Relaxed crystal structures

Cs6AuCd (Amm2), relaxed in r2SCAN+rVV10:
{"group": "Amm2", "cell": {"a": 4.927, "b": 14.926, "c": 16.71}, "sites": [["Cs", "2a", 0, 0, 0], ["Cs", "2b", 0.5, 0, 0.2757], ["Cs", "4d", 0, 0.1998, 0.8094], ["Cs", "4e", 0.5, 0.1429, 0.574], ["Au", "2a", 0, 0, 0.694], ["Cd", "2b", 0.5, 0, 0.7761]]}

CsAu2Cd2 (I4/mmm), relaxed in r2SCAN+rVV10:
{"group": "I4/mmm", "cell": {"a": 4.813, "c": 11.657}, "sites": [["Cs", "2a", 0, 0, 0], ["Cd", "4d", 0, 0.5, 0.25], ["Au", "4e", 0, 0, 0.38]]}

Cs2Au (I4/mmm), relaxed in r2SCAN+rVV10:
{"group": "I4/mmm", "cell": {"a": 4.364, "c": 17.773}, "sites": [["Au", "2a", 0, 0, 0], ["Cs", "4e", 0, 0, 0.3869]]}

Cs2Au3 (Immm), relaxed in r2SCAN+rVV10:
{"group": "Immm", "cell": {"a": 5.085, "b": 5.496, "c": 10.984}, "sites": [["Au", "2a", 0, 0, 0], ["Au", "4h", 0, 0.2492, 0.5], ["Cs", "4j", 0.5, 0, 0.3023]]}

CsAu4 (P-6m2), relaxed in r2SCAN+rVV10:
{"group": "P-6m2", "cell": {"a": 5.487, "c": 6.338}, "sites": [["Cs", "1b", 0, 0, 0.5], ["Au", "3j", 0.1675, 0.8325, 0], ["Au", "1e", "2/3", "1/3", 0]]}

CsAu2 (Pmma), relaxed in r2SCAN+rVV10:
{"group": "Pmma", "cell": {"a": 8.379, "b": 10.231, "c": 4.716}, "sites": [["Au", "2e", 0.25, 0, 0.2563], ["Au", "4i", 0.5823, 0, 0.2489], ["Au", "2d", 0, 0.5, 0.5], ["Cs", "4k", 0.25, 0.3055, 0.9874]]}

CsAu2 (Immm), relaxed in r2SCAN+rVV10:
{"group": "Immm", "cell": {"a": 8.323, "b": 4.692, "c": 20.377}, "sites": [["Au", "4f", 0.2395, 0.5, 0], ["Au", "4i", 0, 0, 0.2634], ["Au", "8m", 0.3327, 0, 0.2527], ["Cs", "4i", 0, 0, 0.1015], ["Cs", "4j", 0.5, 0, 0.0947]]}

CsAu3 (R-3m), relaxed in r2SCAN+rVV10:
{"group": "R-3m", "cell": {"a": 4.756, "c": 18.58}, "sites": [["Au", "3a", 0, 0, 0], ["Au", "6c", 0, 0, 0.322], ["Cs", "3b", 0, 0, 0.5]]}

Cs2Au2Cd (Immm), relaxed in r2SCAN+rVV10:
{"group": "Immm", "cell": {"a": 4.986, "b": 5.675, "c": 11.575}, "sites": [["Cd", "2a", 0, 0, 0], ["Au", "4h", 0, 0.2477, 0.5], ["Cs", "4j", 0.5, 0, 0.2998]]}

Cs3Au7 (Cmmm), relaxed in r2SCAN+rVV10:
{"group": "Cmmm", "cell": {"a": 5.761, "b": 13.424, "c": 7.296}, "sites": [["Au", "4e", 0.25, 0.25, 0], ["Au", "8n", 0, 0.1095, 0.1971], ["Au", "2d", 0, 0, 0.5], ["Cs", "2b", 0.5, 0, 0], ["Cs", "4j", 0, 0.3392, 0.5]]}

Cs2Au3 (Immm), relaxed in r2SCAN:
{"group": "Immm", "cell": {"a": 5.144, "b": 5.526, "c": 11.151}, "sites": [["Au", "2a", 0, 0, 0], ["Au", "4h", 0, 0.2497, 0.5], ["Cs", "4j", 0.5, 0, 0.3043]]}

Cs2Au3 (Immm), relaxed in r2SCAN+rVV10:
{"group": "Immm", "cell": {"a": 8.359, "b": 4.617, "c": 36.28}, "sites": [["Au", "2d", 0.5, 0, 0.5], ["Au", "2c", 0.5, 0.5, 0], ["Au", "4j", 0.5, 0, 0.3916], ["Au", "4i", 0, 0, 0.3916], ["Au", "4i", 0, 0, 0.2506], ["Au", "8m", 0.3336, 0, 0.2551], ["Cs", "8m", 0.25, 0, 0.0546], ["Cs", "8m", 0.2495, 0, 0.1643]]}

Cs2Au3 (R-3m), relaxed in r2SCAN+rVV10:
{"group": "R-3m", "cell": {"a": 5.553, "c": 18.515}, "sites": [["Au", "9e", 0.5, 0, 0], ["Cs", "6c", 0, 0, 0.1163]]}
